Relaxed point defects in In2AlSb3 (I-4m2)

Each is one defect in a periodic cell, named by the atoms that it adds and removes. Nearby atoms may have rearranged, and its site needn't be the most stable one. Unless it was free, the lattice is the bulk crystal's, which may come from another functional.

One interstitial Cu atom (Al9CuIn18Sb27, charge -3), relaxed in r2SCAN+rVV10:
55
Lattice="13.5564 0 0 0 13.5564 0 6.7782 6.7782 9.607" pbc="T T T"
Al 0.017 0.029 0.007
Al 4.493 4.563 0.044
Al 0.017 9.05 0.014
Al 4.512 9.075 0
Al 9.058 9.165 0.041
Al 9.074 13.532 0.03
Al 13.513 4.55 0.051
Cu 10.063 11.319 0.933
Sb 6.706 13.651 1.307
Sb 6.739 8.974 1.438
Sb 2.225 4.491 1.508
Sb 6.769 4.523 1.482
Sb 11.243 4.516 1.519
Sb 2.271 9.02 1.473
Sb 11.344 9.064 1.476
Sb 2.251 13.508 1.476
Sb 11.368 13.517 1.482
In 7.945 11.366 2.385
In 6.661 2.218 3.124
In 6.673 6.777 3.175
In 11.177 6.814 3.188
In 15.73 6.769 3.176
In 2.568 11.262 3.192
In 11.179 15.777 3.177
In 15.714 15.758 3.176
In 11.501 11.29 3.33
Sb 5.077 11.28 4.475
Sb 13.436 6.788 4.813
Sb 4.431 15.744 4.828
Sb 8.899 15.746 4.831
Sb 13.442 15.748 4.838
Sb 4.426 6.812 4.85
Sb 8.912 6.753 4.866
Sb 9.167 11.225 4.918
Sb 13.843 11.244 4.87
In 4.479 9.233 6.342
In 18.015 13.324 6.354
In 17.995 18.047 6.426
In 13.449 18.079 6.42
In 13.547 9.021 6.546
In 8.963 13.493 6.517
In 13.565 13.498 6.527
In 8.901 18.026 6.501
In 8.916 9.007 6.563
Sb 15.849 9.064 8.141
Sb 11.195 18.101 8.146
Sb 15.741 18.102 8.071
Sb 6.644 9.077 8.198
Sb 11.214 9.103 8.156
Sb 6.682 13.567 8.167
Sb 11.257 13.586 8.162
Sb 15.845 13.618 8.177
Sb 6.642 18.087 8.186
Al 11.216 6.846 9.566
Al 15.809 11.333 9.589

One interstitial Cu atom (Al9CuIn18Sb27, charge -2, atomic moments summing to 0.5 μB), relaxed in r2SCAN+rVV10:
55
Lattice="13.5564 0 0 0 13.5564 0 6.7782 6.7782 9.607" pbc="T T T"
Al 13.555 0.019 0.015
Al 4.518 4.565 0.026
Al 13.54 4.553 0.036
Al 13.553 9.055 0.022
Al 9.039 13.527 0.036
Al 9.009 9.161 0.062
Cu 9.962 11.317 0.998
Sb 6.696 13.651 1.338
Sb 6.699 8.945 1.449
Sb 2.253 4.496 1.486
Sb 6.785 4.513 1.477
Sb 11.27 4.5 1.502
Sb 2.258 9.025 1.472
Sb 11.321 9.044 1.49
Sb 2.25 13.511 1.465
Sb 11.347 13.501 1.509
In 7.836 11.33 2.427
In 6.669 2.233 3.137
In 6.687 6.746 3.183
In 11.208 6.777 3.181
In 15.772 6.763 3.159
In 2.548 11.269 3.183
In 11.194 15.783 3.18
In 15.748 15.77 3.153
In 11.467 11.253 3.348
Sb 5.039 11.275 4.495
Sb 13.481 6.799 4.794
Sb 4.439 15.746 4.833
Sb 8.921 15.768 4.827
Sb 13.475 15.764 4.813
Sb 4.449 6.8 4.859
Sb 8.949 6.769 4.853
Sb 9.133 11.25 4.921
Sb 13.823 11.273 4.859
In 13.434 4.526 6.398
In 4.496 9.214 6.353
In 18.007 13.331 6.362
In 17.986 18.039 6.445
In 13.579 9.027 6.524
In 8.966 13.518 6.522
In 13.566 13.522 6.522
In 8.927 18.042 6.488
In 8.947 9.013 6.555
Sb 11.251 9.107 8.136
Sb 15.863 9.058 8.149
Sb 11.208 18.113 8.141
Sb 15.712 18.099 8.067
Sb 6.672 9.067 8.191
Sb 6.68 13.576 8.162
Sb 11.262 13.592 8.15
Sb 15.838 13.626 8.181
Sb 6.666 18.087 8.169
Al 11.223 6.857 9.56
Al 15.819 11.334 9.587
Al 11.265 15.849 9.599

One interstitial Cu atom (Al25CuIn50Sb75, charge +1), relaxed in r2SCAN+rVV10:
151
Lattice="-11.297 -11.297 -9.607 -11.297 11.297 -9.607 11.297 -11.297 -9.607" pbc="T T T"
In -13.539 -9.029 -25.684
In -9.03 -9.039 -25.677
Sb -6.79 -13.556 -24.013
Sb -11.289 -9.036 -24.015
Sb -6.773 -9.039 -24.016
In -11.293 -11.293 -22.352
In -6.777 -11.296 -22.352
In -11.304 -6.777 -22.355
In -6.793 -6.778 -22.363
In -6.779 -15.811 -22.348
In -15.812 -6.761 -22.342
Sb -4.472 -2.245 -20.786
Sb -4.52 -15.812 -20.671
Sb -9.032 -11.295 -20.673
Sb -4.518 -11.29 -20.673
Sb -13.552 -6.775 -20.67
Sb -9.041 -6.779 -20.676
Sb -4.528 -6.771 -20.691
Sb -18.051 -2.26 -20.672
Sb -13.546 -2.257 -20.673
Sb -9.035 -2.261 -20.683
Al -4.514 -18.069 -19.206
Al -9.028 -13.551 -19.206
Al -0.001 -13.553 -19.208
Al -4.514 -13.549 -19.208
Al -13.547 -9.032 -19.208
Al -9.036 -9.033 -19.209
Al -4.512 -9.026 -19.211
Al -18.065 -4.517 -19.211
Al -13.555 -4.514 -19.211
Al -9.058 -4.515 -19.224
Al -4.49 -4.519 -19.228
Al -13.556 0.002 -19.209
Cu -5.693 -2.282 -18.483
Sb -2.247 -4.517 -17.751
Sb -2.256 -18.068 -17.748
Sb -6.771 -13.559 -17.743
Sb -2.26 -13.553 -17.743
Sb -11.29 -9.039 -17.742
Sb -6.771 -9.029 -17.749
Sb -2.257 -9.041 -17.749
Sb -6.8 -4.567 -17.731
Sb -15.812 -4.519 -17.744
Sb -11.301 -4.524 -17.743
Sb -20.328 -0.001 -17.747
Sb -15.815 0.001 -17.744
Sb -11.299 0.006 -17.743
Sb -6.793 0.025 -17.737
Sb -2.253 0.002 -17.749
In -6.769 -15.821 -16.068
In -2.257 -15.812 -16.068
In 2.255 -15.82 -16.08
In -11.282 -11.299 -16.066
In -6.771 -11.297 -16.071
In -2.258 -11.298 -16.067
In 2.253 -11.292 -16.08
In -15.804 -6.778 -16.068
In -11.29 -6.785 -16.067
In -2.234 -6.785 -16.079
In 2.273 -6.779 -16.068
In -15.83 -2.26 -16.068
In -11.334 -2.26 -16.083
In -2.258 -2.259 -16.075
In 2.251 -2.26 -16.071
In -15.809 2.259 -16.069
In -11.296 2.263 -16.066
In -6.724 -6.84 -15.988
In -6.816 -2.272 -15.958
In -6.735 2.306 -16
Sb -4.513 -15.811 -14.407
Sb 0.002 -15.818 -14.41
Sb 4.52 -15.824 -14.425
Sb -9.027 -11.295 -14.405
Sb -4.517 -11.296 -14.408
Sb 0.002 -11.293 -14.41
Sb 4.517 -11.284 -14.425
Sb -13.548 -6.78 -14.403
Sb -9.031 -6.772 -14.404
Sb -4.46 -6.777 -14.373
Sb 0.014 -6.771 -14.408
Sb 4.529 -6.77 -14.408
Sb -13.574 -2.26 -14.403
Sb -9.1 -2.256 -14.382
Sb -4.502 -2.259 -14.389
Sb -0.007 -2.257 -14.406
Sb -13.553 2.259 -14.404
Sb -9.035 2.254 -14.407
Sb -4.473 2.26 -14.378
In -8.998 -13.556 -12.75
In -0.004 -13.556 -12.756
In 4.489 -13.553 -12.788
In -0.007 -9.035 -12.751
In 4.503 -9.032 -12.756
In -4.503 -13.553 -12.746
In -4.513 -9.052 -12.733
In -13.553 -9.036 -12.738
In -9.028 -9.038 -12.745
In -13.559 -4.52 -12.743
In -9.033 -4.526 -12.727
In -4.508 -4.514 -12.718
In 0.006 -4.516 -12.743
In -13.559 0 -12.745
In -9.038 0.014 -12.727
In -4.513 0 -12.721
In -13.55 4.515 -12.74
In -9.027 4.52 -12.748
Sb -11.29 -9.034 -11.072
Sb -6.773 -9.037 -11.066
Sb -2.253 -9.039 -11.063
Sb 2.254 -9.035 -11.071
Sb 6.765 -9.026 -11.081
Sb -11.299 -4.517 -11.065
Sb -6.772 -4.519 -11.058
Sb -2.243 -4.516 -11.055
Sb 2.263 -4.518 -11.06
Sb -11.303 0.001 -11.065
Sb -6.777 0.001 -11.061
Sb -2.246 0.001 -11.059
Sb -11.287 4.512 -11.076
Sb -6.775 4.52 -11.069
Sb -11.236 9.037 -11.038
Al -11.284 -11.281 -9.601
Al -6.771 -11.295 -9.604
Al 2.241 -11.297 -9.619
Al 6.804 -11.274 -9.626
Al -11.294 -6.775 -9.605
Al -6.771 -6.78 -9.6
Al -2.251 -6.778 -9.601
Al 2.259 -6.779 -9.601
Al -6.776 -2.256 -9.598
Al -2.239 -2.255 -9.597
Al -11.293 2.262 -9.603
Al -6.77 2.267 -9.601
Al -11.277 6.763 -9.603
Sb -9.036 -6.783 -8.145
Sb -4.512 -6.779 -8.139
Sb 0.005 -6.779 -8.135
Sb 4.522 -6.789 -8.14
Sb -9.039 -2.258 -8.14
Sb -4.508 -2.259 -8.149
Sb 0.013 -2.261 -8.128
Sb -9.033 2.266 -8.144
Sb -4.51 2.263 -8.14
Sb -9.027 6.777 -8.138
In -4.515 -4.516 -6.474
In 0.017 -4.522 -6.459
In -4.516 -0.004 -6.473
Sb -2.255 -4.537 -4.81
Sb 2.272 -4.521 -4.798
Sb -2.256 0.012 -4.807
In -2.102 -2.265 -3.191

One interstitial Cu atom (Al25CuIn50Sb75, atomic moments summing to 0.4 μB), relaxed in r2SCAN+rVV10:
151
Lattice="-11.297 -11.297 -9.607 -11.297 11.297 -9.607 11.297 -11.297 -9.607" pbc="T T T"
In -13.545 -9.034 -25.683
In -9.038 -9.038 -25.676
Sb -6.809 -13.558 -24.019
Sb -11.296 -9.04 -24.013
Sb -6.782 -9.033 -24.011
In -6.788 -11.298 -22.357
In -15.818 -6.774 -22.355
In -11.3 -6.778 -22.358
In -6.776 -6.775 -22.348
Sb -4.505 -2.244 -20.779
Sb -4.53 -15.812 -20.677
Sb -9.048 -11.296 -20.681
Sb -4.528 -11.29 -20.678
Sb -13.558 -6.773 -20.68
Sb -9.04 -6.769 -20.68
Sb -4.532 -6.747 -20.654
Sb -18.064 -2.258 -20.678
Sb -13.553 -2.259 -20.679
Sb -9.036 -2.261 -20.691
Al -0.01 -18.08 -19.216
Al -0.005 -13.555 -19.208
Al -4.523 -13.549 -19.218
Al -13.553 -9.029 -19.214
Al -9.041 -9.029 -19.221
Al -4.523 -9.025 -19.222
Al -0.009 -9.027 -19.211
Al -18.063 -4.515 -19.216
Al -13.561 -4.514 -19.214
Al -9.057 -4.509 -19.219
Al -4.482 -4.449 -19.193
Al -4.483 -0.017 -19.222
Cu -5.204 -2.239 -18.131
Sb -2.269 -18.073 -17.754
Sb -6.782 -13.556 -17.751
Sb -11.295 -9.026 -17.752
Sb -6.782 -9.029 -17.755
Sb -2.219 -4.543 -17.762
Sb -11.308 0.005 -17.75
Sb -2.23 0.015 -17.765
Sb -2.268 -13.558 -17.748
Sb -2.269 -9.042 -17.749
Sb -15.815 -4.518 -17.748
Sb -11.309 -4.518 -17.75
Sb -6.799 -4.515 -17.746
Sb -20.321 -0.002 -17.744
Sb -15.817 0.003 -17.748
Sb -6.787 -0.007 -17.746
In -2.266 -15.819 -16.075
In 2.247 -15.828 -16.082
In -11.29 -11.288 -16.08
In -6.779 -11.294 -16.078
In -2.266 -11.301 -16.073
In 2.245 -11.288 -16.084
In -11.292 -6.775 -16.068
In -6.749 -6.79 -16.052
In -2.243 -6.791 -16.069
In 2.26 -6.776 -16.072
In -15.846 -2.259 -16.07
In -11.349 -2.257 -16.082
In -2.36 -2.266 -16.141
In 2.218 -2.262 -16.062
In -15.819 2.261 -16.067
In -11.298 2.261 -16.068
In -6.853 -2.268 -15.958
In -6.75 2.267 -16.049
Sb -4.522 -15.817 -14.412
Sb -0.007 -15.82 -14.415
Sb 4.51 -15.832 -14.429
Sb -9.035 -11.295 -14.413
Sb -4.525 -11.297 -14.412
Sb -0.007 -11.296 -14.414
Sb 4.508 -11.281 -14.432
Sb -13.554 -6.778 -14.408
Sb -9.026 -6.771 -14.414
Sb -4.495 -6.773 -14.397
Sb 0.006 -6.772 -14.402
Sb 4.518 -6.775 -14.411
Sb -13.589 -2.257 -14.405
Sb -9.13 -2.255 -14.364
Sb -4.538 -2.259 -14.38
Sb -0.075 -2.259 -14.448
Sb -13.558 2.267 -14.406
Sb -9.029 2.253 -14.416
Sb -4.495 2.254 -14.396
In -9.023 -13.556 -12.752
In -4.513 -13.556 -12.752
In -0.004 -13.558 -12.757
In 4.49 -13.556 -12.799
In -9.037 -9.033 -12.756
In -0.003 -9.039 -12.751
In 4.51 -9.035 -12.754
In -0.006 -4.495 -12.761
In -0.004 -0.02 -12.765
In -9.034 4.515 -12.757
In -4.525 -9.041 -12.748
In -13.568 -4.519 -12.747
In -9.047 -4.533 -12.727
In -4.516 -4.522 -12.725
In 4.506 -4.516 -12.747
In -13.567 0.006 -12.748
In -9.052 0.019 -12.724
In -4.514 0.004 -12.723
In -13.576 4.52 -12.733
Sb -11.298 -9.038 -11.083
Sb -6.783 -9.038 -11.072
Sb -2.263 -9.04 -11.076
Sb 2.257 -9.046 -11.072
Sb 6.759 -9.036 -11.066
Sb -11.311 -4.522 -11.064
Sb -6.781 -4.52 -11.062
Sb -2.25 -4.521 -11.063
Sb 2.247 -4.52 -11.07
Sb -11.314 0.004 -11.059
Sb -6.782 0.001 -11.065
Sb -2.246 0.003 -11.063
Sb -11.294 4.515 -11.085
Sb -6.779 4.52 -11.074
Sb -11.273 9.036 -11.065
Al -11.266 -11.287 -9.612
Al -6.772 -11.295 -9.605
Al -2.265 -11.295 -9.608
Al 2.246 -11.305 -9.612
Al -6.78 -6.78 -9.604
Al -2.26 -6.782 -9.607
Al 2.255 -6.783 -9.611
Al 6.771 -6.773 -9.613
Al -6.785 -2.257 -9.602
Al -2.254 -2.257 -9.604
Al 2.256 -2.256 -9.607
Al -6.78 2.266 -9.606
Al -11.26 6.767 -9.614
Sb -9.046 -6.787 -8.151
Sb -4.521 -6.778 -8.143
Sb -0.001 -6.784 -8.145
Sb 4.514 -6.787 -8.143
Sb -9.044 -2.261 -8.138
Sb -4.52 -2.257 -8.15
Sb -0.001 -2.261 -8.136
Sb -9.044 2.268 -8.149
Sb -4.519 2.263 -8.147
Sb -9.017 6.781 -8.144
In -4.521 -4.514 -6.472
In 0.006 -4.527 -6.468
In 4.519 -4.522 -6.47
In -4.521 0 -6.473
In -4.517 4.519 -6.463
Sb -2.258 -4.536 -4.815
Sb 2.264 -4.52 -4.805
Sb -2.256 0.019 -4.818
In -2.187 -2.258 -3.189
In -2.274 2.263 -3.134

One interstitial C atom (Al9CIn18Sb27, charge -2), loosely relaxed in r2SCAN+rVV10:
55
Lattice="13.5564 0 0 0 13.5564 0 6.7782 6.7782 9.607" pbc="T T T"
Al 0.02 0.02 0.013
Al 0.027 4.541 0.036
Al 4.558 4.529 0.004
Al 4.464 9.051 0.029
Al 13.495 9.069 0.058
Al 9.166 9.355 0.123
Al 9.344 12.785 0.45
Sb 6.86 4.527 1.411
Sb 6.785 9.09 1.368
Sb 2.314 13.48 1.429
Sb 6.876 13.493 1.36
Sb 2.302 4.515 1.487
Sb 11.323 4.618 1.494
Sb 2.221 9.01 1.498
Sb 11.342 9.027 1.63
Sb 11.497 13.588 1.703
In 6.857 2.205 3.029
In 6.87 6.838 3.018
In 2.262 2.201 3.098
In 6.689 11.297 3.127
In 11.226 2.373 3.17
In 15.82 6.761 3.212
In 2.254 11.268 3.196
In 11.441 6.818 3.278
In 11.428 11.27 3.303
Sb 4.653 6.893 4.682
Sb 4.577 15.716 4.682
Sb 13.53 15.714 4.731
Sb 9.054 6.747 4.793
Sb 9.015 11.292 4.765
Sb 4.5 11.257 4.881
Sb 8.992 15.851 4.854
Sb 13.621 6.675 4.968
Sb 13.655 11.193 4.997
In 4.455 4.519 6.158
In 8.99 9.024 6.437
In 8.977 13.527 6.457
In 13.564 13.543 6.52
In 18.005 13.553 6.494
In 13.367 17.831 6.5
In 17.936 8.988 6.581
In 8.756 18.109 6.554
In 13.724 8.92 6.68
Sb 15.714 18.772 7.529
Sb 11.278 9.053 8.123
Sb 11.248 13.575 8.146
Sb 11.11 18.064 8.144
Sb 6.755 9.066 8.162
Sb 6.734 13.591 8.173
Sb 15.798 13.847 8.22
Sb 6.455 18.093 8.186
Sb 15.871 8.99 8.485
C 16.562 17.859 9.353
Al 15.904 11.466 9.501
Al 11.354 6.781 9.57

One interstitial C atom (Al9CIn18Sb27, charge -1, atomic moments summing to 0.5 μB), loosely relaxed in r2SCAN+rVV10:
55
Lattice="13.5564 0 0 0 13.5564 0 6.7782 6.7782 9.607" pbc="T T T"
Al 0.062 0.026 0.02
Al 0.05 4.543 0.031
Al 4.581 4.531 0.021
Al 4.532 9.051 0.025
Al 13.584 9.066 0.043
Al 9.098 9.327 0.178
Al 9.149 13.07 0.297
Sb 6.864 4.524 1.45
Sb 2.319 4.509 1.483
Sb 11.331 4.55 1.466
Sb 2.29 9.015 1.502
Sb 11.371 9.039 1.548
Sb 6.778 9.054 1.482
Sb 2.329 13.487 1.461
Sb 6.788 13.509 1.492
Sb 11.439 13.5 1.569
In 2.296 2.22 3.114
In 6.842 2.247 3.105
In 11.252 2.261 3.095
In 6.842 6.789 3.106
In 2.29 6.752 3.196
In 11.335 6.792 3.157
In 6.682 11.276 3.205
In 15.815 11.264 3.208
In 11.393 11.255 3.27
Sb 13.54 15.656 4.694
Sb 9.068 6.756 4.816
Sb 13.546 6.76 4.812
Sb 4.626 6.854 4.758
Sb 9.024 11.279 4.792
Sb 4.572 15.747 4.753
Sb 9.052 15.808 4.832
Sb 4.477 11.258 4.931
Sb 13.627 11.196 4.964
In 4.573 4.51 6.288
In 13.365 17.906 6.278
In 9.011 9.024 6.47
In 9.01 13.517 6.477
In 13.579 13.522 6.528
In 18.016 13.561 6.528
In 8.966 18.065 6.508
In 13.68 8.914 6.634
In 17.943 8.982 6.609
Sb 15.7 18.787 7.438
Sb 11.29 9.057 8.146
Sb 11.265 18.075 8.146
Sb 6.763 9.062 8.17
Sb 6.76 13.589 8.176
Sb 11.279 13.572 8.163
Sb 15.798 13.834 8.243
Sb 6.687 18.095 8.165
Sb 15.821 8.986 8.457
C 16 17.971 9.423
Al 15.889 11.448 9.531
Al 11.352 6.793 9.593

One interstitial C atom (Al9CIn18Sb27, charge +1, atomic moments summing to 0.5 μB), loosely relaxed in r2SCAN+rVV10:
55
Lattice="13.5564 0 0 0 13.5564 0 6.7782 6.7782 9.607" pbc="T T T"
Al 0.097 0.107 0.009
Al 4.591 0.057 0.018
Al 9.031 4.414 0.026
Al 0.036 4.614 0.007
Al 4.522 4.552 0.014
Al 8.471 8.516 0.029
Al 4.368 9.054 0.01
C 9.819 9.857 0.043
Al 9.188 0.143 0.135
Sb 11.431 9.391 1.332
Sb 11.318 4.592 1.444
Sb 2.277 4.527 1.483
Sb 6.776 4.471 1.48
Sb 2.19 9.029 1.536
Sb 6.865 13.548 1.462
Sb 2.34 13.574 1.482
Sb 6.472 8.959 1.624
Sb 11.452 13.726 1.551
In 11.212 6.954 2.977
In 6.796 11.31 3.146
In 2.274 2.267 3.158
In 11.383 2.427 3.235
In 6.654 6.656 3.236
In 15.692 6.749 3.199
In 2.282 11.324 3.156
In 11.321 11.478 3.206
In 6.805 15.783 3.166
Sb 9.022 6.872 4.733
Sb 13.424 6.673 4.834
Sb 13.574 11.217 4.799
Sb 4.536 11.338 4.821
Sb 9.046 11.33 4.803
Sb 4.541 15.839 4.816
Sb 9.076 15.866 4.81
Sb 4.401 6.814 4.858
Sb 13.633 15.833 4.896
In 4.687 4.546 6.429
In 9.19 4.616 6.384
In 13.417 13.476 6.409
In 13.509 8.951 6.457
In 9.025 9.07 6.468
In 18.082 9.086 6.491
In 8.99 13.594 6.453
In 18.061 13.603 6.49
In 13.715 18.003 6.677
Sb 15.715 13.306 8.028
Sb 15.789 9.007 8.116
Sb 6.939 18.238 8.077
Sb 6.782 9.138 8.155
Sb 11.276 9.08 8.157
Sb 11.224 13.584 8.155
Sb 6.754 13.659 8.159
Sb 11.341 18.113 8.194
Sb 16.161 18.217 8.311
Al 6.902 15.977 9.495

One interstitial C atom (Al25CIn50Sb75), loosely relaxed in r2SCAN+rVV10:
151
Lattice="-11.297 -11.297 -9.607 -11.297 11.297 -9.607 11.297 -11.297 -9.607" pbc="T T T"
Al -11.305 -11.284 -28.789
In -9.034 -13.537 -25.662
In -13.553 -8.986 -25.664
In -9.059 -9.034 -25.68
Sb -6.779 -13.571 -24.002
Sb -6.801 -9.076 -24.028
Sb -11.305 -9.035 -24.001
In -11.343 -6.78 -22.354
In -6.839 -6.83 -22.373
In -11.29 -11.263 -22.295
In -6.802 -11.315 -22.342
Sb -4.523 -15.8 -20.676
Sb -4.537 -11.337 -20.68
Sb -4.591 -6.899 -20.674
Sb -13.6 -6.79 -20.67
Sb -9.09 -6.792 -20.683
Sb -13.536 -2.263 -20.67
Sb -18.039 -2.248 -20.67
Sb -9.035 -11.295 -20.632
Sb -9.021 -2.277 -20.644
Sb -4.214 -2.175 -20.501
Al -4.52 -18.034 -19.2
Al 0.001 -18.049 -19.193
Al -4.532 -13.567 -19.201
Al -0.006 -13.542 -19.188
Al -4.549 -9.121 -19.202
Al -9.06 -9.031 -19.193
Al 0.005 -9.04 -19.179
Al -13.652 -4.526 -19.212
Al -9.281 -4.547 -19.226
Al -5.076 -4.821 -19.087
C -3.946 -3.351 -18.704
Sb -2.142 -4.213 -17.89
Sb -11.326 -9.032 -17.755
Sb -2.281 -9.004 -17.757
Sb -6.781 -0.008 -17.785
Sb -2.26 -18.032 -17.737
Sb -6.793 -13.579 -17.744
Sb -2.271 -13.521 -17.738
Sb -6.801 -9.054 -17.735
Sb -15.865 -4.518 -17.723
Sb -11.454 -4.518 -17.709
Sb -20.33 0.007 -17.749
Sb -15.808 0.009 -17.735
Sb -11.31 0.008 -17.735
Sb -2.25 0.046 -17.702
Sb -7.201 -4.626 -17.6
In -2.392 -6.597 -16.278
In -2.258 -15.776 -16.057
In -11.291 -11.288 -16.083
In -6.778 -11.314 -16.076
In -2.251 -11.257 -16.062
In -11.352 -6.789 -16.06
In 2.212 -6.774 -16.068
In -6.746 -2.275 -16.126
In -15.819 -2.249 -16.054
In -11.297 -2.245 -16.051
In -6.785 2.23 -16.078
In -15.814 2.267 -16.051
In 2.274 -15.802 -16.037
In 2.321 -11.329 -15.989
In -6.894 -6.884 -15.955
In -2.175 -2.174 -15.987
In -11.321 2.262 -16.044
Sb -0.13 -6.721 -14.523
Sb -4.52 -15.816 -14.397
Sb 0 -15.807 -14.395
Sb 4.534 -15.826 -14.358
Sb -9.033 -11.271 -14.421
Sb -4.519 -11.29 -14.413
Sb 0.006 -11.281 -14.398
Sb -13.6 -6.765 -14.392
Sb 4.465 -6.799 -14.395
Sb -4.541 -6.74 -14.448
Sb -4.509 -2.276 -14.439
Sb -13.557 -2.239 -14.397
Sb -9.012 -2.241 -14.424
Sb -9.043 2.246 -14.412
Sb -13.572 2.293 -14.363
Sb -4.531 2.253 -14.414
Sb 4.567 -11.417 -14.264
Sb -9.146 -6.802 -14.326
Sb 0.061 -2.225 -14.322
In -8.969 -13.524 -12.771
In -4.511 -9.012 -12.778
In -0.039 -8.971 -12.806
In -0.003 -4.543 -12.751
In -4.539 -0.018 -12.767
In -9.046 4.511 -12.764
In -4.489 -13.546 -12.747
In 0.032 -13.544 -12.739
In -9.068 -9.064 -12.691
In 4.507 -9.061 -12.74
In -13.557 -9.018 -12.732
In -13.554 -4.499 -12.739
In -9.05 -4.485 -12.744
In -4.531 -4.508 -12.745
In 4.507 -4.537 -12.736
In -13.561 0.014 -12.73
In -9.057 -0.003 -12.737
In -4.554 4.506 -12.749
In -13.569 4.558 -12.687
In 4.69 -13.691 -12.522
Sb -6.767 -9.028 -11.076
Sb -2.267 -9.031 -11.078
Sb 2.221 -9.03 -11.1
Sb 6.77 -8.96 -11.073
Sb -11.301 -4.498 -11.054
Sb -6.788 -4.518 -11.065
Sb -2.268 -4.524 -11.069
Sb 2.248 -4.545 -11.059
Sb -6.79 -0.002 -11.069
Sb -2.289 -0.009 -11.065
Sb -11.28 4.515 -11.054
Sb -6.805 4.518 -11.062
Sb -11.22 9.093 -11.109
Sb -11.32 -9.03 -11.025
Sb -11.306 0.01 -11.05
Al -11.177 6.823 -9.687
Al -6.765 -11.285 -9.601
Al -2.262 -11.295 -9.606
Al 2.233 -11.286 -9.611
Al 6.811 -11.172 -9.576
Al -6.783 -6.777 -9.602
Al -2.269 -6.779 -9.601
Al 2.255 -6.8 -9.597
Al -6.782 -2.26 -9.599
Al -2.276 -2.267 -9.598
Al 2.24 -2.28 -9.596
Al -2.3 2.248 -9.597
Al -6.798 2.257 -9.596
Al -6.786 6.785 -9.606
Sb -9.032 -6.763 -8.123
Sb -4.526 -6.777 -8.132
Sb -0.007 -6.791 -8.135
Sb 4.515 -6.795 -8.134
Sb -9.032 -2.253 -8.119
Sb -4.53 -2.261 -8.122
Sb -0.017 -2.266 -8.132
Sb -9.031 2.228 -8.091
Sb -4.55 2.253 -8.116
Sb -9.012 6.794 -8.124
In 0.008 -4.532 -6.461
In 4.52 -4.536 -6.455
In -4.525 -4.523 -6.446
In -4.55 -0.006 -6.429
In -4.568 4.516 -6.443
Sb -2.253 -4.523 -4.797
Sb 2.261 -4.511 -4.793
Sb -2.251 0.042 -4.819
In -2.155 -2.231 -3.201

One interstitial Co atom (Al9CoIn18Sb27, charge +3, atomic moments summing to 1.9 μB), loosely relaxed in r2SCAN+rVV10:
55
Lattice="13.5564 0 0 0 13.5564 0 6.7782 6.7782 9.607" pbc="T T T"
Al 13.562 4.549 0.013
Al 4.529 4.553 0.005
Al 0.056 9.014 0.016
Co 10.701 11.27 0.304
Sb 6.822 13.531 1.449
Sb 2.274 4.507 1.456
Sb 6.8 4.504 1.453
Sb 11.3 4.502 1.461
Sb 2.309 9.011 1.468
Sb 6.815 9.03 1.455
Sb 11.344 8.961 1.476
Sb 2.316 13.553 1.469
Sb 11.373 13.6 1.455
In 6.752 2.227 3.11
In 2.233 2.251 3.127
In 2.214 6.737 3.132
In 6.732 6.747 3.114
In 2.259 11.267 3.116
In 6.744 11.268 3.127
In 11.174 2.288 3.222
In 11.155 6.657 3.242
In 11.284 11.26 3.178
Sb 4.493 6.794 4.775
Sb 13.516 6.804 4.78
Sb 4.513 11.291 4.798
Sb 9.018 11.333 4.784
Sb 13.59 11.297 4.791
Sb 4.51 15.782 4.774
Sb 13.532 15.778 4.762
Sb 8.925 6.8 4.876
Sb 8.944 15.847 4.866
In 13.252 4.486 6.353
In 18.002 4.5 6.368
In 13.515 9.019 6.472
In 18.047 9.018 6.451
In 9.02 9.081 6.469
In 9.01 13.546 6.48
In 13.512 13.533 6.465
In 18.04 13.531 6.452
In 8.859 18.08 6.546
Sb 15.681 18.071 7.987
Sb 15.815 9.037 8.13
Sb 6.759 9.105 8.122
Sb 11.281 9.092 8.142
Sb 6.747 13.575 8.132
Sb 11.281 13.588 8.141
Sb 15.802 13.577 8.123
Sb 6.581 18.114 8.249
Sb 11.171 18.116 8.187
Al 11.33 6.831 9.598
Al 6.858 6.865 9.6
Al 15.817 11.299 9.594
Al 11.325 15.826 9.604
Al 15.807 15.827 9.581
Al 15.826 20.286 9.569

One interstitial Co atom (Al9CoIn18Sb27, charge +1, atomic moments summing to 1.9 μB), loosely relaxed in r2SCAN+rVV10:
55
Lattice="13.5564 0 0 0 13.5564 0 6.7782 6.7782 9.607" pbc="T T T"
Al 0.027 4.552 0
Co 10.265 11.273 0.649
Sb 2.285 4.493 1.445
Sb 6.803 4.495 1.443
Sb 11.316 4.482 1.445
Sb 6.799 9.033 1.441
Sb 2.289 13.531 1.448
Sb 6.794 13.516 1.441
Sb 11.362 13.502 1.445
Sb 2.291 9.01 1.46
Sb 11.375 8.985 1.475
In 2.242 2.237 3.115
In 6.753 2.226 3.104
In 2.223 6.738 3.125
In 6.746 6.758 3.1
In 2.241 11.27 3.122
In 6.712 11.269 3.138
In 11.221 2.238 3.156
In 11.204 6.69 3.186
In 11.307 11.211 3.268
Sb 4.498 6.792 4.764
Sb 8.957 6.794 4.823
Sb 13.518 6.788 4.78
Sb 4.475 11.293 4.816
Sb 8.978 11.296 4.803
Sb 13.594 11.3 4.847
Sb 4.503 15.785 4.769
Sb 8.978 15.797 4.808
Sb 13.53 15.772 4.758
In 4.501 4.511 6.378
In 13.337 18.042 6.378
In 8.965 18.066 6.449
In 8.996 9.049 6.481
In 13.533 9.013 6.483
In 18.034 9.02 6.456
In 9.005 13.543 6.476
In 13.53 13.569 6.492
In 18.039 13.553 6.464
Sb 15.725 18.144 7.974
Sb 6.732 9.078 8.142
Sb 11.267 9.082 8.138
Sb 6.742 13.582 8.142
Sb 11.266 13.59 8.146
Sb 6.708 18.101 8.135
Sb 15.8 9.071 8.156
Sb 15.802 13.632 8.16
Sb 11.198 18.112 8.167
Al 6.843 6.811 9.567
Al 11.318 6.83 9.593
Al 15.797 6.768 9.556
Al 11.324 11.334 9.6
Al 15.838 11.346 9.599
Al 6.841 15.842 9.586
Al 11.315 15.844 9.601
Al 15.824 15.911 9.592
